Relaxed crystal structures

BaZnGe (I41md), relaxed in r2SCAN:
{"group": "I4_1md", "cell": {"a": 4.605, "c": 15.437}, "sites": [["Ba", "4a", 0, 0, 0], ["Zn", "4a", 0, 0, 0.5853], ["Ge", "4a", 0, 0, 0.4176]]}

BaMgGe (P-6m2), relaxed in r2SCAN:
{"group": "P-6m2", "cell": {"a": 4.654, "c": 4.993}, "sites": [["Ba", "1a", 0, 0, 0], ["Mg", "1d", "1/3", "2/3", 0.5], ["Ge", "1f", "2/3", "1/3", 0.5]]}

BaZnGe (P4/nmm), relaxed in r2SCAN:
{"group": "P4/nmm", "origin": 2, "cell": {"a": 4.543, "c": 7.698}, "sites": [["Zn", "2a", 0.75, 0.25, 0], ["Ba", "2c", 0.25, 0.25, 0.6856], ["Ge", "2c", 0.25, 0.25, 0.1887]]}

BaCdGe (P-6m2), relaxed in r2SCAN:
{"group": "P-6m2", "cell": {"a": 4.649, "c": 4.94}, "sites": [["Ba", "1a", 0, 0, 0], ["Cd", "1d", "1/3", "2/3", 0.5], ["Ge", "1f", "2/3", "1/3", 0.5]]}
